Relaxed structures from a DFT study of gaseous SiOClBr; name: bromochlorooxosilicon

They can include metastable forms and fragments. An ion may have rearranged or come apart. Learned potentials proposed many of the starting structures.

The neutral form of SiOClBr (1 Br, 1 Cl, 1 O and 1 Si atoms, singlet), relaxed in ωB97X-D3(BJ):
4
pbc="F F F"
Si 0.224 -0.06 0.015
O 1.695 -0.286 0.241
Cl -0.964 -1.174 -1.152
Br -0.955 1.519 0.896

The cation of SiOClBr (1 Br, 1 Cl, 1 O and 1 Si atoms, charge +1, doublet), relaxed in ωB97X-D3(BJ):
4
pbc="F F F"
Si 0.041 -0.032 -0.015
O 1.623 -0.254 0.232
Cl -0.838 -1.308 -1.18
Br -0.826 1.593 0.963

The anion of SiOClBr (1 Br, 1 Cl, 1 O and 1 Si atoms, charge -1, doublet), relaxed in ωB97X-D3(BJ):
4
pbc="F F F"
Si 0.406 0.175 -0.319
O 1.615 -0.388 0.453
Cl -0.974 -1.294 -1.08
Br -1.047 1.507 0.946
